Relaxed surfaces of Hf4SiN2 (Cmcm)

Miller indices refer to the conventional cell with roughly a = 3.4 Å, b = 10.8 Å, c = 11.3 Å. A slab's termination, or an adsorbate's site, needn't be the most stable one. Unless it was free, the lattice is the bulk crystal's, which may come from another functional.

A (012) slab (40 Hf, 20 N and 10 Si atoms), relaxed in r2SCAN:
70
Lattice="3.3689 0 0 0 24.3898 0 0 0 27.4037" pbc="T T F"
N 0 3.286 7.784
Si 1.684 24.055 8.208
Hf 1.684 4.182 8.46
Hf 0 12.292 8.451
Hf 0 16.085 8.485
N 1.684 17.46 8.543
Hf 1.684 9.744 8.747
N 1.684 20.594 8.724
Hf 0 22.104 8.817
Hf 0 1.567 8.925
Hf 0 7.029 8.946
Hf 0 19.05 8.991
Si 1.684 14.069 9.325
N 0 10.785 9.927
N 1.684 7.99 10.094
Si 0 4.707 10.709
Hf 1.684 17.08 10.848
Hf 1.684 20.762 10.972
N 0 22.329 10.993
N 0 1.183 11.123
Hf 1.684 23.941 11.137
Hf 0 9.034 11.194
Hf 1.684 11.814 11.195
Hf 1.684 2.715 11.344
Hf 0 14.526 11.291
Hf 1.684 6.443 11.684
Si 0 18.852 11.744
N 1.684 15.585 12.442
N 0 12.703 12.549
Hf 0 1.238 13.349
Si 1.684 9.407 13.272
Hf 0 21.962 13.259
N 1.684 2.788 13.552
Hf 1.684 13.766 13.647
Hf 0 4.375 13.702
Hf 0 16.57 13.702
Hf 1.684 19.375 13.756
N 1.684 5.962 13.852
Hf 0 7.512 14.054
Hf 0 11.178 14.144
Si 1.684 23.733 14.132
N 0 20.438 14.854
N 1.684 17.555 14.962
Hf 1.684 2.308 15.72
Si 0 14.288 15.66
Hf 1.684 6.035 16.06
Hf 0 18.615 16.113
Hf 1.684 21.326 16.208
Hf 0 24.107 16.21
N 0 7.567 16.281
Hf 1.684 9.199 16.266
N 0 10.811 16.411
Hf 1.684 12.378 16.432
Hf 1.684 16.06 16.556
Si 0 4.044 16.695
N 1.684 0.761 17.31
N 0 22.355 17.477
Si 1.684 19.071 18.079
Hf 0 14.091 18.413
Hf 0 1.722 18.458
Hf 0 7.184 18.479
Hf 0 11.036 18.587
N 1.684 12.546 18.68
Hf 1.684 23.396 18.657
Hf 1.684 4.568 18.944
N 1.684 15.68 18.861
Hf 0 17.055 18.919
Hf 0 20.849 18.953
Si 1.684 9.085 19.196
N 0 5.464 19.62

A (133) slab (40 Hf, 20 N and 10 Si atoms), relaxed in r2SCAN with the first 28 atoms held:
70
Lattice="7.4006 0 0 -0.4993 13.4784 0 0 0 25.8354" pbc="T T F"
Hf 5.767 10.16 10.88
N 0.582 10.739 10.979
Hf 2.632 3.259 11.127
Hf 3.467 6.169 11.209
Hf 2.8 11.454 11.168
N 5.017 12.168 11.357
Hf -0.168 12.747 11.456
N 0.416 3.581 11.618
Si 2.469 0.758 12.063
Hf 5.058 0.696 12.158
Hf 5.6 4.04 12.197
Hf 6.141 7.384 12.236
Si 1.329 7.322 12.331
N 3.382 4.499 12.776
Hf 3.467 8.812 12.939
N 5.683 9.391 13.038
Hf 0.332 1.911 13.186
Hf 0.499 10.105 13.227
Hf 1.166 4.821 13.268
N 2.717 10.819 13.416
Hf 4.933 11.398 13.515
N 5.517 2.233 13.677
Si -0.331 12.888 14.122
Hf 2.258 12.826 14.217
Hf 3.299 2.692 14.256
Hf 3.841 6.036 14.296
Si 6.429 5.974 14.39
N 1.082 3.151 14.836
N 4.613 6.18 7.783
Si 6.002 10.294 8.065
Hf 3.456 10.265 8.28
Hf 2.688 6.797 8.407
N 0.51 7.049 8.833
Hf 5.821 7.463 8.891
Hf 0.679 11.525 8.931
N 2.833 12.162 8.862
Hf 4.724 4.605 9.034
N 0.41 0.029 9.313
Hf 5.071 12.793 9.268
Hf 2.575 0.583 9.458
N 2.664 5 9.564
Si 4.78 2.007 9.751
Hf -0.07 2.039 10.116
Hf 1.047 8.734 10.11
Hf 0.513 5.446 10.238
Si 3.689 8.593 10.218
N 5.639 5.812 10.585
Hf 1.17 7.485 14.946
N 3.386 8.054 15.061
Hf 5.449 0.545 15.212
Hf 5.616 8.741 15.217
Hf 6.239 3.5 15.399
N 0.447 9.51 15.451
Hf 2.655 10.063 15.587
N 3.282 0.906 15.772
Hf 0.919 1.343 16.217
Si 4.747 11.524 16.185
Hf 1.605 4.739 16.306
Hf -0.053 11.463 16.281
N 6.2 1.787 16.735
Si 4.147 4.748 16.773
Hf 6.374 6.193 16.985
N 1.126 6.738 17.129
Hf 3.342 7.443 17.167
Hf 4.197 2.146 17.291
Hf 2.577 12.715 17.257
Hf 0.382 8.732 17.514
N 5.594 8.086 17.564
Hf 5.021 9.946 18.173
Si 2.467 9.957 18.383

A (001) slab (8 Hf, 4 N and 2 Si atoms), relaxed in r2SCAN with the first 6 atoms held:
14
Lattice="3.3689 0 0 1.6845 5.4067 0 0 0 24.6966" pbc="T T F"
Hf 1.684 2.487 9.979
Si 3.369 1.136 11.559
Hf 3.369 4.574 11.559
Hf 1.684 2.487 13.138
N 3.369 3.946 13.676
Hf 0 0 14.378
Hf 3.369 2.786 7.557
N 1.684 1.403 7.983
Hf 1.684 5.402 8.817
N 3.369 3.886 9.383
N 1.684 1.455 15.049
Hf 3.369 2.931 15.643
Hf 1.684 0.814 17.047
Si 1.684 4.229 17.204

A (112) slab (32 Hf, 16 N and 8 Si atoms), relaxed in r2SCAN:
56
Lattice="5.663 0 0 2.0042 12.9819 0 0 0 26.2351" pbc="T T F"
Si 1.066 2.633 7.653
Hf 2.847 4.463 7.723
N 5.786 12.957 7.921
N 1.755 5.984 8.448
Hf 4.43 1.808 8.626
Hf 3.923 12.929 8.668
Hf 6.619 11.453 9.039
Hf 5.647 4.872 9.118
Hf 1.331 7.984 9.1
Hf 3.721 9.92 9.105
N 3.718 3.72 9.624
Si 4.527 7.484 9.758
Hf 1.899 2.644 10.302
N 4.739 11.408 10.286
Hf 2.754 5.553 10.405
N 1.915 9.731 10.375
Si 5.733 0.7 10.589
N 0.872 4.484 11.08
Hf 3.345 0.175 11.52
Hf 2.893 11.289 11.6
Hf 4.635 3.295 11.722
Hf 5.693 9.798 11.726
Hf 2.815 8.274 11.832
Hf 5.896 6.491 11.898
N 2.761 2.103 12.402
Si 3.576 5.934 12.863
Hf 1.755 3.954 13.08
N 6.562 8.181 13.134
N 3.762 9.813 13.101
Hf 0.902 1.059 13.155
Si 6.748 12.061 13.372
N 5.559 2.909 13.833
Hf 4.428 11.504 14.337
Hf 1.846 9.72 14.404
Hf 3.685 1.718 14.513
Hf 4.631 8.197 14.509
Hf 1.768 6.705 14.636
Hf 4.975 4.837 14.715
N 1.785 0.529 15.155
Si 2.587 4.313 15.646
Hf 7.57 12.442 15.83
Hf 0.758 2.369 15.933
N 5.585 6.586 15.949
N 2.746 8.263 15.86
Si 5.797 10.51 16.477
N 4.602 1.293 16.611
Hf 2.672 0.14 17.117
Hf 6.603 8.074 17.13
Hf 3.33 10.011 17.135
Hf 3.705 6.542 17.196
Hf 3.89 3.205 17.609
Hf 6.401 5.066 17.567
N 2.906 12.011 17.787
N 4.538 5.037 18.314
Hf 5.473 0.55 18.512
Si 1.59 2.379 18.582

A (023) slab (32 Hf, 16 N and 8 Si atoms), relaxed in r2SCAN with the first 22 atoms held:
56
Lattice="3.3689 0 0 1.6845 19.7545 0 0 0 27.0484" pbc="T T F"
Hf 1.684 10.213 11.481
N 3.369 11.718 11.871
N 3.369 2.02 11.996
Si 3.369 8.202 12.006
Hf 1.684 13.318 12.129
N 1.684 4.861 12.263
Si 3.369 18.434 12.252
N 3.369 14.918 12.387
Hf 1.684 16.423 12.778
Hf 1.684 2.911 13.27
Hf 3.369 0.296 13.376
Hf 3.369 5.66 13.672
Hf 3.369 11.025 13.969
Hf 1.684 8.41 14.074
Hf 3.369 14.653 14.567
N 1.684 16.158 14.957
N 1.684 6.46 15.082
Si 1.684 12.642 15.092
Hf 3.369 17.757 15.215
Si 3.369 3.119 15.339
N 3.369 9.301 15.349
N 1.684 19.357 15.474
Hf 1.684 16.567 7.726
Hf 3.369 19.241 7.829
Hf 3.369 2.086 7.89
Hf 3.369 5.911 8.424
N 1.684 7.275 8.65
Si 1.684 3.774 8.968
N 3.369 17.305 8.957
N 3.369 0.418 9.145
Si 1.684 13.945 9.087
N 1.684 10.397 9.237
Hf 3.369 8.797 9.298
Hf 3.369 11.857 9.589
Hf 1.684 18.247 10.157
Hf 3.369 15.565 10.327
Hf 1.684 1.266 10.555
Hf 1.684 6.571 10.883
Hf 3.369 3.973 10.994
Hf 1.684 1.133 15.815
Hf 3.369 7.355 16.352
Hf 1.684 4.761 16.451
Hf 1.684 10.048 16.794
Hf 1.684 15.462 17.111
Hf 3.369 12.864 17.177
Hf 1.685 19.257 17.712
Hf 3.369 2.549 18.025
N 1.684 0.993 18.065
Si 3.369 17.235 18.061
N 3.369 10.945 18.18
N 1.684 13.571 18.283
Si 1.684 7.57 18.372
N 1.684 4.079 18.683
Hf 3.369 5.436 18.923
Hf 3.369 9.247 19.443
Hf 1.685 11.791 19.411

A (025) slab (40 Hf, 20 N and 10 Si atoms), relaxed in r2SCAN with the first 26 atoms held:
70
Lattice="3.3689 0 0 1.6845 29.2909 0 0 0 25.323" pbc="T T F"
Hf 1.684 22.78 10.707
Si 3.369 15.656 10.79
Hf 3.369 20.007 10.893
Hf 1.684 17.473 11.548
N 1.684 26.691 11.579
Hf 1.684 10.629 11.748
N 3.369 12.247 11.663
Hf 1.684 13.801 11.727
Hf 1.684 7.457 11.768
N 3.369 9.011 11.832
Hf 1.684 3.786 11.947
N 3.369 23.858 11.916
Hf 3.369 1.251 12.602
Si 3.369 5.602 12.705
Hf 3.369 27.77 12.788
Si 1.684 20.646 12.871
Hf 1.684 24.997 12.975
Hf 3.369 22.463 13.629
N 1.684 2.39 13.66
N 1.684 17.237 13.744
Hf 3.369 12.447 13.849
Hf 3.369 15.619 13.829
Hf 3.369 18.791 13.809
N 1.684 14.001 13.914
Hf 3.369 8.776 14.029
N 1.684 28.848 13.998
N 3.369 2.22 7.478
N 1.684 28.303 7.543
Hf 1.684 3.666 7.609
Hf 3.369 26.91 7.609
Hf 1.684 0.613 7.854
Hf 3.369 23.068 7.917
N 3.369 14.007 8.049
Hf 1.684 20.538 8.394
Hf 1.684 14.977 8.612
Si 1.684 24.942 8.589
Si 1.684 10.53 8.84
Hf 3.369 17.829 8.794
Hf 3.369 12.463 9.419
N 3.369 21.679 9.495
N 1.684 7.114 9.563
Hf 3.369 8.646 9.598
Hf 3.369 2.431 9.747
N 1.684 3.968 9.699
Hf 3.369 5.6 9.766
N 1.684 18.892 9.858
Hf 1.684 28.064 9.879
Hf 3.369 25.542 10.53
Si 1.684 0.582 10.66
Hf 1.684 6.225 14.708
Si 1.684 10.598 14.792
Hf 3.369 3.469 14.852
Si 3.369 25.655 14.924
Hf 1.684 0.691 15.08
Hf 1.684 20.658 15.64
Hf 1.684 27.51 15.617
N 3.369 7.355 15.718
Hf 1.684 23.669 15.89
Hf 1.684 17.618 15.977
N 3.369 19.148 16.018
N 3.369 22.293 15.951
N 1.684 4.547 16.07
Hf 1.684 13.786 16.156
Si 3.369 15.728 16.736
Hf 1.684 8.407 16.779
Si 3.369 1.224 17.032
Hf 3.369 11.271 16.969
Hf 3.369 5.706 17.186
N 1.684 12.246 17.527
Hf 1.684 3.146 17.619

A (136) slab (56 Hf, 28 N and 14 Si atoms), relaxed in r2SCAN:
98
Lattice="7.4006 0 0 -0.9987 18.5803 0 0 0 25.3649" pbc="T T F"
Hf 5.223 10.968 7.61
N 4.658 2.501 7.766
Si 0.868 8.08 7.848
Hf 5.698 8.035 8.035
N -0.107 11.633 7.965
Hf 0.726 5.191 8.074
Hf 4.755 0.594 8.441
Hf 2.045 12.122 8.362
Si 3.81 16.603 8.451
Hf 2.797 2.924 8.559
N 4.393 12.698 8.618
Hf 6.368 16.447 8.65
N 0.569 3.189 8.872
Hf 2.991 9.119 8.922
Hf 6.474 13.261 8.95
N 2.682 0.792 9.082
Hf 5.815 3.266 9.286
N 5.176 9.669 9.326
Si 1.276 14.685 9.295
Hf 3.352 6.086 9.39
Si 5.987 5.948 9.464
Hf -0.046 10.236 9.709
Hf 0.563 1.071 9.836
Hf 1.645 17.302 9.857
Hf 3.931 14.486 9.987
N 2.143 10.876 10.084
N 5.645 1.183 10.302
Hf 4.331 11.375 10.422
Hf 0.674 7.201 10.479
N -0.594 17.344 10.484
N 2.864 7.69 10.774
Si 3.69 3.987 10.929
Hf 1.059 4.147 10.892
Hf 3.488 1.332 11.099
Hf 5.095 8.304 11.181
Hf 4.624 17.599 11.234
Hf -0.657 15.25 11.404
Si 6.511 12.576 11.472
Hf 1.688 12.679 11.46
N -0.079 8.941 11.618
Hf 2.118 9.468 11.829
N 4.519 15.404 11.938
N 2.4 17.792 11.87
Hf 5.799 5.226 12.021
Hf 6.118 2.161 12.302
N 0.598 5.762 12.274
Si 1.303 2.048 12.387
Hf 0.219 17.92 12.47
Hf 2.8 6.352 12.682
Hf 2.3 15.643 12.682
Hf 4.382 13.365 12.894
Si 4.297 10.657 12.978
N 5.002 6.943 13.09
Hf -0.519 10.544 13.063
Hf -0.2 7.479 13.344
N 0.081 15.881 13.427
Hf 3.481 3.237 13.536
N 2.201 13.493 13.495
N 5.679 3.763 13.746
Hf 3.912 0.026 13.905
Si 6.49 0.128 13.893
Hf 5.257 16.035 13.961
Hf -0.023 13.686 14.131
Hf 0.505 4.401 14.184
Hf 2.111 11.373 14.265
Si 1.91 8.718 14.436
Hf 4.541 8.557 14.473
N 2.735 5.015 14.591
Hf 1.269 1.33 14.943
Hf 4.926 5.504 14.886
N 5.195 13.941 14.881
N -0.045 11.521 15.063
N 3.456 1.829 15.281
Hf 0.67 16.799 15.378
Hf 5.037 11.633 15.528
Hf 2.956 13.983 15.508
Hf 5.645 2.469 15.656
Si 7.013 6.757 15.901
N 0.423 3.036 16.039
Hf 2.248 6.618 15.975
Hf -0.216 9.439 16.078
Si 3.325 16.6 16.07
N 2.918 11.913 16.282
Hf 2.609 3.586 16.443
Hf 5.527 18.024 16.414
N 5.03 9.516 16.493
N 1.206 0.007 16.747
Hf 5.633 14.838 16.714
Hf 2.803 9.781 16.806
Hf 0.845 12.11 16.924
Si 0.791 14.682 16.914
Hf 3.554 0.583 17.003
Hf -0.099 4.67 17.33
Hf 4.873 7.514 17.291
N 5.707 1.071 17.4
Si 4.731 4.625 17.517
N 0.942 10.204 17.599
Hf 0.377 1.737 17.755

A (001) slab (16 Hf, 8 N and 4 Si atoms), relaxed in r2SCAN:
28
Lattice="3.3689 0 0 0 10.8134 0 0 0 26.276" pbc="T T F"
Si 1.684 6.548 7.625
Hf 0 4.559 7.659
Hf 0 8.057 9.041
Hf 1.684 2.414 9.081
N 0 3.905 9.639
N 1.684 9.448 9.64
Hf 1.684 5.389 10.318
Hf 0 10.747 10.495
N 0 6.908 10.908
N 1.684 1.465 11.049
Hf 0 2.883 11.551
Hf 1.684 8.288 11.56
Si 1.684 4.258 13.15
Hf 0 6.233 13.08
Si 0 9.665 13.126
Hf 1.684 0.826 13.196
Hf 0 2.882 14.716
Hf 1.684 8.289 14.725
N 0 6.872 15.227
N 1.684 1.501 15.368
Hf 1.684 5.34 15.781
Hf 0 10.795 15.958
N 0 4.041 16.636
N 1.684 9.311 16.637
Hf 1.684 2.651 17.235
Hf 0 7.82 17.195
Hf 1.684 9.966 18.617
Si 0 1.141 18.651

A (045) slab (48 Hf, 24 N and 12 Si atoms), relaxed in r2SCAN with the first 34 atoms held:
84
Lattice="3.3689 0 0 1.6845 35.2051 0 0 0 26.5332" pbc="T T F"
Hf 3.369 32.134 11.188
Hf 1.684 19.052 11.288
Hf 3.369 21.666 11.412
N 1.684 33.704 11.585
Si 3.369 2.014 11.759
N 1.684 5.364 11.796
Hf 3.369 13.571 12.001
Hf 1.684 24.37 12.054
Hf 3.369 35.169 12.106
N 3.369 8.171 12.311
Si 1.684 11.522 12.349
N 1.684 15.036 12.522
Hf 3.369 27.074 12.695
Hf 1.684 29.688 12.819
Hf 3.369 16.607 12.92
Hf 1.684 3.525 13.02
Hf 3.369 6.14 13.144
N 1.684 18.178 13.317
Si 1.684 21.692 13.491
N 3.369 25.043 13.528
Hf 1.684 33.249 13.733
Hf 1.684 8.844 13.786
Hf 3.369 19.643 13.838
N 1.684 27.849 14.043
Si 3.369 31.2 14.08
N 3.369 34.714 14.254
Hf 3.369 11.547 14.427
Hf 1.684 14.162 14.551
Hf 3.369 1.08 14.651
Hf 3.369 23.204 14.752
Hf 1.684 25.818 14.876
N 1.684 2.651 15.049
Si 1.684 6.165 15.223
N 3.369 9.516 15.26
Hf 3.369 3.181 7.556
Hf 1.684 5.722 7.742
N 3.369 1.244 8.494
Hf 1.684 9.529 8.573
Hf 3.369 20.227 8.804
N 1.684 3.94 8.851
Si 3.369 7.346 8.918
N 3.369 10.88 8.937
Hf 1.684 22.879 9.167
Hf 3.369 25.455 9.458
Hf 1.684 34.568 9.552
Hf 1.684 1.928 9.66
Hf 1.684 12.336 9.7
N 3.369 13.937 9.785
Si 3.369 17.494 9.956
N 1.684 20.875 10.094
Hf 3.369 4.691 10.314
Hf 1.684 15.363 10.258
Hf 3.369 29.25 10.306
N 3.369 23.686 10.556
N 1.684 30.589 10.635
Si 1.684 27.066 10.651
Hf 1.684 7.386 10.963
Hf 3.369 9.987 11.093
Hf 3.369 4.142 15.525
Hf 3.369 28.48 15.525
Hf 1.684 17.847 15.58
N 1.684 12.332 15.792
Si 3.369 15.717 15.922
N 3.369 19.263 16.056
Hf 1.684 20.862 16.145
Hf 1.684 31.25 16.177
Hf 3.369 33.844 16.344
Hf 3.369 7.699 16.45
Hf 1.684 10.278 16.622
N 3.369 22.316 16.909
Si 3.369 25.84 16.913
Hf 3.369 12.965 17.035
N 1.684 29.246 17.003
Hf 1.684 2.364 17.275
Hf 1.684 23.664 17.266
N 3.369 31.854 17.35
Si 3.369 0.321 17.447
N 3.369 3.827 17.751
Hf 1.684 5.39 17.853
Hf 1.684 27.442 18.104
Hf 3.369 29.982 18.305
N 3.369 6.869 18.607
Si 3.369 10.446 18.74
Hf 1.684 8.243 18.941

A (021) slab (48 Hf, 24 N and 12 Si atoms), relaxed in r2SCAN:
84
Lattice="3.3689 0 0 0 25.0104 0 0 0 29.6257" pbc="T T F"
Hf 0 24.811 7.793
Hf 1.684 18.163 8.002
Hf 1.684 22.101 8.036
Hf 0 9.267 8.094
Hf 0 5.403 8.187
N 1.684 20.084 8.436
N 1.684 1.182 8.471
N 0 7.349 8.56
N 0 13.959 8.734
Hf 1.684 14.948 9.376
Hf 0 2.338 9.485
Si 1.684 10.3 9.787
Si 0 17.198 9.779
Si 0 22.928 9.825
Si 1.684 4.456 10.026
Hf 0 19.994 9.959
Hf 1.684 7.347 10.061
Hf 0 12.465 10.12
Hf 1.684 24.945 10.347
N 1.684 13.626 11.143
N 0 1.157 11.333
N 1.684 19.923 11.555
N 0 7.37 11.678
Hf 0 9.548 11.711
Hf 1.684 22.118 11.723
Hf 1.684 17.726 11.752
Hf 0 5.188 11.93
Hf 1.684 2.317 12.442
Hf 0 14.735 12.374
Hf 1.684 11.921 12.737
Hf 0 24.475 12.853
Hf 0 20.042 13.117
Hf 1.684 7.523 13.225
N 1.684 9.731 13.214
N 0 22.273 13.227
N 1.684 16.101 13.257
N 0 3.576 13.423
Hf 0 17.202 14.369
Hf 1.684 4.716 14.535
Si 0 12.833 14.479
Si 1.684 0.339 14.609
Hf 0 9.759 14.813
Hf 1.684 22.264 14.813
Si 1.684 19.18 15.017
Si 0 6.685 15.147
Hf 1.684 14.802 15.091
Hf 0 2.316 15.256
N 0 15.942 16.203
N 1.684 3.417 16.369
N 1.684 9.787 16.412
Hf 1.684 11.995 16.4
N 0 22.256 16.399
Hf 0 24.486 16.509
Hf 0 20.053 16.773
Hf 1.684 7.597 16.889
Hf 1.684 17.201 17.184
Hf 0 4.783 17.252
Hf 0 14.33 17.696
Hf 1.684 1.792 17.874
Hf 0 9.97 17.915
N 0 12.148 17.948
Hf 1.684 22.41 17.903
N 1.684 24.605 18.071
N 0 18.361 18.292
N 1.684 5.892 18.483
Hf 1.684 19.584 19.279
Hf 0 7.053 19.506
Hf 1.684 12.171 19.565
Si 1.684 15.062 19.6
Hf 0 24.535 19.667
Si 0 2.32 19.847
Si 1.684 9.218 19.839
Si 0 21.6 19.801
Hf 0 17.18 20.141
Hf 1.684 4.57 20.249
N 0 5.559 20.891
N 0 12.169 21.065
N 1.684 18.336 21.155
N 1.684 24.444 21.19
Hf 0 14.115 21.439
Hf 0 10.251 21.532
Hf 1.684 1.355 21.623
Hf 1.684 22.427 21.59
Hf 0 19.718 21.832

A (013) slab (48 Hf, 24 N and 12 Si atoms), relaxed in r2SCAN with the first 34 atoms held:
84
Lattice="3.3689 0 0 0 34.344 0 0 0 25.4906" pbc="T T F"
Hf 0 3.117 10.79
N 1.684 9.512 10.771
Si 0 20.575 10.89
Hf 0 16.226 11.05
N 1.684 32.252 11.222
Hf 0 33.806 11.192
Hf 1.684 13.47 11.405
Hf 0 30.642 11.405
Hf 0 27.477 11.617
N 1.684 29.032 11.587
Hf 0 10.714 11.759
Si 0 6.364 11.919
N 1.684 17.427 12.038
Hf 0 23.823 12.019
N 0 14.619 12.546
Hf 1.684 8.224 12.566
Si 1.684 25.682 12.665
Hf 1.684 21.333 12.825
N 0 3.015 12.997
Hf 1.684 4.569 12.967
Hf 1.684 1.405 13.18
Hf 0 18.577 13.18
Hf 1.684 32.584 13.392
N 0 34.139 13.362
Hf 1.684 15.82 13.534
Si 1.684 11.471 13.694
N 0 22.534 13.813
Hf 1.684 28.93 13.794
Hf 0 13.331 14.341
N 1.684 19.726 14.322
Si 0 30.789 14.44
Hf 0 26.44 14.601
Hf 0 9.676 14.743
N 1.684 8.122 14.772
Hf 0 6.059 7.589
N 1.684 22.005 7.645
Hf 0 23.46 7.686
N 1.684 18.8 7.913
Hf 0 0.551 8.021
Hf 1.684 3.248 8.104
Hf 0 17.414 8.062
Hf 0 20.423 8.115
N 1.684 7.249 8.442
Si 0 30.443 8.5
Hf 0 13.575 8.601
N 0 4.463 8.993
Hf 1.684 32.385 9.056
Hf 1.684 11.064 9.237
Si 1.684 15.492 9.152
N 0 27.035 9.422
Hf 1.684 28.57 9.372
Hf 0 8.278 9.702
Hf 1.684 25.531 9.721
N 0 23.888 9.754
Hf 1.684 22.362 9.894
Si 1.684 1.191 10.002
Hf 1.684 5.604 10.003
N 0 12.278 10.251
Hf 1.684 18.707 10.259
Hf 0 6.553 14.92
Hf 1.684 23.701 14.92
N 1.684 4.969 15.096
Hf 0 3.387 15.16
Hf 0 20.924 15.325
Si 0 16.594 15.441
N 1.684 27.56 15.524
Hf 0 34.129 15.615
Hf 1.684 18.49 16.019
N 0 24.852 16.069
Si 1.684 1.736 16.309
Hf 1.684 11.636 16.467
Hf 1.684 14.661 16.522
N 0 13.288 16.672
Hf 1.684 31.676 16.698
Hf 0 28.852 16.76
N 0 10.143 16.934
Hf 1.684 8.609 16.985
Hf 1.684 26.03 17.106
N 0 32.73 17.101
Hf 1.684 4.874 17.183
Si 1.684 21.558 17.249
N 1.684 29.75 17.455
Hf 0 23.521 17.692
Si 0 6.736 17.864
